Relaxed structures from a DFT study of AlH(CH3) adsorbed on Al-terminated θ-CuAl2(001) precovered with 15.7 Al per nm²

They can include metastable forms and reference structures, such as a clean host or a free molecule. Learned potentials proposed many of the starting structures, and made any amorphous part.

A slab (Al88CCu24H4), relaxed in rev-vdW-DF2 with the first 48 atoms held:
117
Lattice="12.0884 0 0 0 12.0884 0 0 0 27.5" pbc="T T F"
Al 3.979 0.957 6
Al 10.023 0.957 6
Al 0.957 2.065 6
Al 7.001 2.065 6
Al 5.088 3.979 6
Al 11.132 3.979 6
Al 2.065 5.088 6
Al 8.11 5.088 6
Al 3.979 7.001 6
Al 10.023 7.001 6
Al 0.957 8.11 6
Al 7.001 8.11 6
Al 5.088 10.023 6
Al 11.132 10.023 6
Al 2.065 11.132 6
Al 8.11 11.132 6
Cu 0 0 7.218
Cu 6.044 0 7.218
Cu 3.022 3.022 7.218
Cu 9.066 3.022 7.218
Cu 0 6.044 7.218
Cu 6.044 6.044 7.218
Cu 3.022 9.066 7.218
Cu 9.066 9.066 7.218
Al 2.065 0.957 8.435
Al 8.11 0.957 8.435
Al 5.088 2.065 8.435
Al 11.132 2.065 8.435
Al 0.957 3.979 8.435
Al 7.001 3.979 8.435
Al 3.979 5.088 8.435
Al 10.023 5.088 8.435
Al 2.065 7.001 8.435
Al 8.11 7.001 8.435
Al 5.088 8.11 8.435
Al 11.132 8.11 8.435
Al 0.957 10.023 8.435
Al 7.001 10.023 8.435
Al 3.979 11.132 8.435
Al 10.023 11.132 8.435
Cu 0 0 9.653
Cu 6.044 0 9.653
Cu 3.022 3.022 9.653
Cu 9.066 3.022 9.653
Cu 0 6.044 9.653
Cu 6.044 6.044 9.653
Cu 3.022 9.066 9.653
Cu 9.066 9.066 9.653
Al 3.942 0.944 10.792
Al 9.977 0.928 10.786
Al 0.974 2.052 10.833
Al 6.995 2.086 10.809
Al 11.174 3.929 10.796
Al 5.042 4.041 10.846
Al 8.091 5.098 10.781
Al 10.003 6.99 10.768
Al 1.011 8.075 10.845
Al 6.971 8.136 10.826
Al 11.151 10.001 10.784
Al 2.055 11.121 10.816
Al 2.092 5.092 10.858
Al 3.974 7.016 10.895
Al 5.094 10.016 10.87
Al 8.079 11.133 10.866
Cu 12.044 0 12.027
Cu 6.039 0.042 12.143
Cu 2.974 2.979 12.136
Cu 9.072 3.009 12.121
Cu 0.024 6.003 12.101
Cu 9.044 9.107 12.141
Cu 6.01 6.089 12.164
Cu 2.99 9.067 12.172
Al 11.227 8.145 12.947
Al 5.137 2.21 12.954
Al 9.966 5.15 12.979
Al 11.149 2.046 13.085
Al 7.047 3.998 13.088
Al 8.071 7.054 13.148
Al 3.875 11.222 13.072
Al 10.028 11.239 13.134
Al 0.877 10.147 13.156
Al 1.798 0.959 13.307
Al 8.098 0.99 13.348
Al 1 3.985 13.307
Al 3.908 5.073 13.28
Al 2.064 6.964 13.305
Al 6.981 10.103 13.332
Al 5.053 8.142 13.359
Al 11.852 6.077 14.723
Al 9.313 9.001 14.675
Al 5.823 0.348 14.768
Al 3.156 2.744 14.798
Al 9.18 3.161 14.812
Al 6.147 5.88 14.792
Al 2.791 9.21 14.824
Al 10.068 0.601 15.421
Al 5.928 3.157 15.411
Al 9.091 5.821 15.382
Al 0.003 8.776 15.394
Al 0.303 2.131 15.451
Al 5.247 10.005 15.644
Al 3.15 12.041 15.574
Al 0.492 11.461 15.658
Al 7.167 8.084 16.026
Al 7.811 10.914 15.964
Al 1.355 4.397 16.146
Al 4.005 4.871 16.188
Al 4.475 7.496 16.151
Al 1.826 7.039 16.279
Al 7.719 1.484 16.391
Al 10.379 10.313 16.831
Al 9.697 7.661 17.271
H 7.919 7.893 17.558
H 11.424 6.627 18.872
C 10.36 6.892 18.967
H 9.798 5.98 19.219
H 10.256 7.612 19.793

A slab (Al88CCu24H4), relaxed in rev-vdW-DF2 with the first 48 atoms held:
117
Lattice="12.0884 0 0 0 12.0884 0 0 0 27.5" pbc="T T F"
Al 3.979 0.957 6
Al 10.023 0.957 6
Al 0.957 2.065 6
Al 7.001 2.065 6
Al 5.088 3.979 6
Al 11.132 3.979 6
Al 2.065 5.088 6
Al 8.11 5.088 6
Al 3.979 7.001 6
Al 10.023 7.001 6
Al 0.957 8.11 6
Al 7.001 8.11 6
Al 5.088 10.023 6
Al 11.132 10.023 6
Al 2.065 11.132 6
Al 8.11 11.132 6
Cu 0 0 7.218
Cu 6.044 0 7.218
Cu 3.022 3.022 7.218
Cu 9.066 3.022 7.218
Cu 0 6.044 7.218
Cu 6.044 6.044 7.218
Cu 3.022 9.066 7.218
Cu 9.066 9.066 7.218
Al 2.065 0.957 8.435
Al 8.11 0.957 8.435
Al 5.088 2.065 8.435
Al 11.132 2.065 8.435
Al 0.957 3.979 8.435
Al 7.001 3.979 8.435
Al 3.979 5.088 8.435
Al 10.023 5.088 8.435
Al 2.065 7.001 8.435
Al 8.11 7.001 8.435
Al 5.088 8.11 8.435
Al 11.132 8.11 8.435
Al 0.957 10.023 8.435
Al 7.001 10.023 8.435
Al 3.979 11.132 8.435
Al 10.023 11.132 8.435
Cu 0 0 9.653
Cu 6.044 0 9.653
Cu 3.022 3.022 9.653
Cu 9.066 3.022 9.653
Cu 0 6.044 9.653
Cu 6.044 6.044 9.653
Cu 3.022 9.066 9.653
Cu 9.066 9.066 9.653
Al 3.941 0.943 10.791
Al 9.977 0.928 10.787
Al 0.974 2.052 10.834
Al 6.994 2.086 10.808
Al 11.174 3.929 10.796
Al 5.041 4.041 10.847
Al 8.091 5.098 10.78
Al 10.004 6.99 10.768
Al 1.01 8.075 10.846
Al 6.97 8.136 10.825
Al 11.15 10.001 10.784
Al 2.054 11.121 10.816
Al 2.091 5.092 10.859
Al 3.973 7.015 10.895
Al 5.093 10.016 10.87
Al 8.079 11.133 10.867
Cu 12.044 0.001 12.027
Cu 6.039 0.041 12.142
Cu 2.974 2.979 12.137
Cu 9.072 3.008 12.121
Cu 0.024 6.003 12.101
Cu 9.044 9.107 12.141
Cu 6.01 6.09 12.164
Cu 2.989 9.067 12.171
Al 11.226 8.144 12.948
Al 5.136 2.208 12.954
Al 9.966 5.149 12.98
Al 11.148 2.045 13.087
Al 7.044 3.997 13.084
Al 8.071 7.053 13.147
Al 3.874 11.221 13.072
Al 10.031 11.237 13.14
Al 0.876 10.146 13.155
Al 1.798 0.959 13.308
Al 8.099 0.987 13.347
Al 0.999 3.984 13.306
Al 3.909 5.073 13.283
Al 2.063 6.963 13.307
Al 6.979 10.101 13.331
Al 5.051 8.141 13.359
Al 11.851 6.078 14.725
Al 9.311 8.998 14.675
Al 5.824 0.346 14.769
Al 3.159 2.743 14.798
Al 9.171 3.161 14.811
Al 6.15 5.88 14.793
Al 2.791 9.211 14.824
Al 10.067 0.606 15.423
Al 5.934 3.155 15.408
Al 9.089 5.819 15.381
Al 0 8.777 15.394
Al 0.305 2.134 15.452
Al 5.247 10.002 15.643
Al 3.15 12.04 15.576
Al 0.489 11.463 15.652
Al 7.165 8.083 16.032
Al 7.81 10.913 15.961
Al 1.363 4.402 16.139
Al 4.473 7.493 16.148
Al 4.013 4.867 16.192
Al 1.823 7.043 16.28
Al 7.718 1.481 16.396
Al 10.377 10.315 16.827
Al 9.702 7.656 17.265
H 7.927 7.89 17.56
H 11.428 6.628 18.871
C 10.361 6.882 18.96
H 9.806 5.962 19.203
H 10.243 7.594 19.791

A slab (Al88CCu24H4), relaxed in rev-vdW-DF2 with the first 48 atoms held:
117
Lattice="12.0884 0 0 0 12.0884 0 0 0 27.5" pbc="T T F"
Al 3.979 0.957 6
Al 10.023 0.957 6
Al 0.957 2.065 6
Al 7.001 2.065 6
Al 5.088 3.979 6
Al 11.132 3.979 6
Al 2.065 5.088 6
Al 8.11 5.088 6
Al 3.979 7.001 6
Al 10.023 7.001 6
Al 0.957 8.11 6
Al 7.001 8.11 6
Al 5.088 10.023 6
Al 11.132 10.023 6
Al 2.065 11.132 6
Al 8.11 11.132 6
Cu 0 0 7.218
Cu 6.044 0 7.218
Cu 3.022 3.022 7.218
Cu 9.066 3.022 7.218
Cu 0 6.044 7.218
Cu 6.044 6.044 7.218
Cu 3.022 9.066 7.218
Cu 9.066 9.066 7.218
Al 2.065 0.957 8.435
Al 8.11 0.957 8.435
Al 5.088 2.065 8.435
Al 11.132 2.065 8.435
Al 0.957 3.979 8.435
Al 7.001 3.979 8.435
Al 3.979 5.088 8.435
Al 10.023 5.088 8.435
Al 2.065 7.001 8.435
Al 8.11 7.001 8.435
Al 5.088 8.11 8.435
Al 11.132 8.11 8.435
Al 0.957 10.023 8.435
Al 7.001 10.023 8.435
Al 3.979 11.132 8.435
Al 10.023 11.132 8.435
Cu 0 0 9.653
Cu 6.044 0 9.653
Cu 3.022 3.022 9.653
Cu 9.066 3.022 9.653
Cu 0 6.044 9.653
Cu 6.044 6.044 9.653
Cu 3.022 9.066 9.653
Cu 9.066 9.066 9.653
Al 3.982 0.963 10.815
Al 0.969 2.048 10.845
Al 7.037 2.002 10.841
Al 11.177 3.937 10.796
Al 5.096 3.958 10.792
Al 2.09 5.124 10.799
Al 8.117 5.091 10.777
Al 10.006 7.003 10.766
Al 0.942 8.113 10.801
Al 6.965 8.141 10.814
Al 11.072 10.072 10.833
Al 2.078 11.164 10.795
Al 10.019 0.932 10.868
Al 3.979 7.013 10.868
Al 5.09 10.022 10.86
Al 8.095 11.141 10.881
Cu 3.011 3.062 12.039
Cu 0.033 0.041 12.138
Cu 9.108 2.996 12.122
Cu 0.019 6.037 12.115
Cu 9.021 9.104 12.129
Cu 6.042 0.026 12.17
Cu 6.013 6.031 12.15
Cu 2.987 9.05 12.151
Al 6.942 3.826 12.931
Al 0.821 9.974 12.948
Al 10.011 5.11 13.031
Al 11.114 8.091 13.019
Al 0.973 3.974 13.124
Al 8.117 6.99 13.053
Al 3.896 11.206 13.071
Al 4.936 2.109 13.17
Al 3.902 5.052 13.218
Al 8.148 0.941 13.31
Al 2.061 1.19 13.315
Al 11.119 2.019 13.319
Al 2.046 6.971 13.323
Al 5.062 8.108 13.275
Al 6.991 10.041 13.333
Al 10.035 11.18 13.292
Al 6.233 5.729 14.701
Al 5.896 0.157 14.814
Al 8.988 3.251 14.766
Al 11.886 6.077 14.824
Al 9.221 8.904 14.755
Al 2.64 9.27 14.783
Al 0.266 11.911 14.807
Al 6.28 2.954 15.393
Al 2.285 4.996 15.441
Al 9.151 6 15.423
Al 11.942 9.102 15.376
Al 0.801 2.65 15.451
Al 3.542 2.432 15.599
Al 5.152 9.748 15.566
Al 3.08 11.871 15.578
Al 4.123 7.191 15.689
Al 10.643 1.567 16.135
Al 7.101 7.808 16.131
Al 7.618 10.542 16.148
Al 10.245 10.999 16.215
Al 8.017 1.136 16.274
Al 1.538 7.379 16.484
Al 4.667 4.626 16.718
H 6.887 7.212 17.767
Al 5.191 6.851 18.06
C 4.753 7.511 19.858
H 4.966 8.588 19.935
H 3.686 7.357 20.078
H 5.34 6.99 20.629

A slab (Al88CCu24H4), relaxed in rev-vdW-DF2 with the first 48 atoms held:
117
Lattice="12.0884 0 0 0 12.0884 0 0 0 27.5" pbc="T T F"
Al 3.979 0.957 6
Al 10.023 0.957 6
Al 0.957 2.065 6
Al 7.001 2.065 6
Al 5.088 3.979 6
Al 11.132 3.979 6
Al 2.065 5.088 6
Al 8.11 5.088 6
Al 3.979 7.001 6
Al 10.023 7.001 6
Al 0.957 8.11 6
Al 7.001 8.11 6
Al 5.088 10.023 6
Al 11.132 10.023 6
Al 2.065 11.132 6
Al 8.11 11.132 6
Cu 0 0 7.218
Cu 6.044 0 7.218
Cu 3.022 3.022 7.218
Cu 9.066 3.022 7.218
Cu 0 6.044 7.218
Cu 6.044 6.044 7.218
Cu 3.022 9.066 7.218
Cu 9.066 9.066 7.218
Al 2.065 0.957 8.435
Al 8.11 0.957 8.435
Al 5.088 2.065 8.435
Al 11.132 2.065 8.435
Al 0.957 3.979 8.435
Al 7.001 3.979 8.435
Al 3.979 5.088 8.435
Al 10.023 5.088 8.435
Al 2.065 7.001 8.435
Al 8.11 7.001 8.435
Al 5.088 8.11 8.435
Al 11.132 8.11 8.435
Al 0.957 10.023 8.435
Al 7.001 10.023 8.435
Al 3.979 11.132 8.435
Al 10.023 11.132 8.435
Cu 0 0 9.653
Cu 6.044 0 9.653
Cu 3.022 3.022 9.653
Cu 9.066 3.022 9.653
Cu 0 6.044 9.653
Cu 6.044 6.044 9.653
Cu 3.022 9.066 9.653
Cu 9.066 9.066 9.653
Al 3.946 0.944 10.795
Al 9.986 0.932 10.798
Al 0.974 2.053 10.845
Al 6.997 2.08 10.801
Al 11.174 3.933 10.796
Al 5.039 4.038 10.833
Al 8.108 5.105 10.766
Al 10.019 6.993 10.777
Al 1.02 8.073 10.84
Al 6.97 8.145 10.814
Al 11.153 10.014 10.792
Al 2.059 11.128 10.815
Al 2.09 5.091 10.868
Al 3.969 7.015 10.881
Al 5.089 10.021 10.86
Al 8.097 11.131 10.868
Cu 12.049 0.011 12.038
Cu 2.981 2.989 12.138
Cu 9.073 3.003 12.115
Cu 0.026 6.002 12.122
Cu 6.007 6.089 12.129
Cu 6.06 0.035 12.151
Cu 2.996 9.069 12.17
Cu 9.079 9.098 12.15
Al 5.136 2.201 12.948
Al 11.284 8.169 12.931
Al 7.02 3.996 13.02
Al 10 5.1 13.03
Al 11.136 2.05 13.123
Al 8.12 6.994 13.054
Al 3.903 11.215 13.071
Al 0.913 10.176 13.17
Al 10.058 11.209 13.215
Al 1.831 0.961 13.315
Al 8.138 0.977 13.323
Al 1.002 3.991 13.319
Al 3.93 5.075 13.292
Al 2.081 6.963 13.309
Al 5.07 8.12 13.333
Al 7.003 10.049 13.276
Al 9.381 8.879 14.701
Al 5.84 0.382 14.784
Al 3.199 2.756 14.806
Al 9.035 3.225 14.824
Al 6.206 5.889 14.756
Al 11.859 6.123 14.766
Al 2.864 9.214 14.813
Al 10.113 0.734 15.439
Al 6.008 3.169 15.376
Al 9.111 5.959 15.422
Al 0.068 8.831 15.393
Al 0.37 2.221 15.451
Al 5.36 9.959 15.566
Al 0.589 11.568 15.6
Al 3.238 12.03 15.578
Al 7.917 10.986 15.694
Al 1.454 4.467 16.134
Al 4.567 7.492 16.147
Al 7.301 8.011 16.129
Al 4.11 4.866 16.215
Al 1.885 7.093 16.274
Al 7.732 1.484 16.483
Al 10.485 10.443 16.72
H 7.898 8.218 17.765
Al 8.261 9.912 18.063
H 6.52 10.135 19.932
C 7.6 10.34 19.863
H 7.763 11.403 20.094
H 8.111 9.738 20.63

A slab (Al88CCu24H4), relaxed in rev-vdW-DF2 with the first 48 atoms held:
117
Lattice="12.0884 0 0 0 12.0884 0 0 0 27.5" pbc="T T F"
Al 3.979 0.957 6
Al 10.023 0.957 6
Al 0.957 2.065 6
Al 7.001 2.065 6
Al 5.088 3.979 6
Al 11.132 3.979 6
Al 2.065 5.088 6
Al 8.11 5.088 6
Al 3.979 7.001 6
Al 10.023 7.001 6
Al 0.957 8.11 6
Al 7.001 8.11 6
Al 5.088 10.023 6
Al 11.132 10.023 6
Al 2.065 11.132 6
Al 8.11 11.132 6
Cu 0 0 7.218
Cu 6.044 0 7.218
Cu 3.022 3.022 7.218
Cu 9.066 3.022 7.218
Cu 0 6.044 7.218
Cu 6.044 6.044 7.218
Cu 3.022 9.066 7.218
Cu 9.066 9.066 7.218
Al 2.065 0.957 8.435
Al 8.11 0.957 8.435
Al 5.088 2.065 8.435
Al 11.132 2.065 8.435
Al 0.957 3.979 8.435
Al 7.001 3.979 8.435
Al 3.979 5.088 8.435
Al 10.023 5.088 8.435
Al 2.065 7.001 8.435
Al 8.11 7.001 8.435
Al 5.088 8.11 8.435
Al 11.132 8.11 8.435
Al 0.957 10.023 8.435
Al 7.001 10.023 8.435
Al 3.979 11.132 8.435
Al 10.023 11.132 8.435
Cu 0 0 9.653
Cu 6.044 0 9.653
Cu 3.022 3.022 9.653
Cu 9.066 3.022 9.653
Cu 0 6.044 9.653
Cu 6.044 6.044 9.653
Cu 3.022 9.066 9.653
Cu 9.066 9.066 9.653
Al 3.98 0.936 10.77
Al 9.988 0.922 10.785
Al 0.947 2.075 10.806
Al 6.994 2.086 10.795
Al 5.039 4.038 10.845
Al 11.144 3.967 10.802
Al 8.093 5.109 10.773
Al 9.998 6.999 10.759
Al 1.01 8.056 10.842
Al 6.99 8.13 10.841
Al 5.112 10.008 10.829
Al 11.149 10.012 10.792
Al 2.086 11.116 10.778
Al 8.099 11.126 10.847
Al 2.072 5.093 10.852
Al 3.967 6.992 10.873
Cu 2.972 3.02 12.124
Cu 9.065 3.042 12.127
Cu 0.001 5.987 12.125
Cu 5.994 6.078 12.144
Cu 3.038 9.014 12.137
Cu 0.021 12.081 12.126
Cu 6.096 0.027 12.153
Cu 9.073 9.117 12.152
Al 2.208 0.835 13.01
Al 11.188 2.116 13.008
Al 5.107 2.169 12.959
Al 6.999 3.99 13.048
Al 9.889 5.248 12.982
Al 11.203 8.112 12.962
Al 0.94 9.997 13.033
Al 8.15 0.986 13.242
Al 7.979 7.134 13.215
Al 4.095 11.014 13.157
Al 10.041 11.187 13.214
Al 1.009 4.019 13.335
Al 3.904 5.066 13.301
Al 2.052 6.932 13.298
Al 6.976 10.016 13.28
Al 5.057 8.098 13.401
Al 5.85 0.347 14.796
Al 3.078 2.734 14.809
Al 9.111 3.334 14.809
Al 6.124 5.873 14.782
Al 11.822 6.082 14.793
Al 9.373 8.901 14.776
Al 2.814 9.166 14.798
Al 0.332 12.068 14.827
Al 9.875 0.786 15.311
Al 5.814 3.201 15.355
Al 0.14 8.815 15.352
Al 11.826 2.678 15.479
Al 9.094 6.044 15.482
Al 3.074 12.041 15.477
Al 5.162 10.036 15.676
Al 7.78 10.785 15.848
Al 7.218 7.971 16.051
Al 1.422 4.44 16.211
Al 1.876 7.044 16.235
Al 4.522 7.518 16.24
Al 4.02 4.888 16.258
Al 7.627 1.657 16.351
Al 10.715 10.628 16.387
H 7.833 10.874 17.595
Al 9.058 0.009 17.895
C 9.333 0.305 19.823
H 10.102 1.077 19.974
H 8.403 0.646 20.299
H 9.667 11.469 20.315
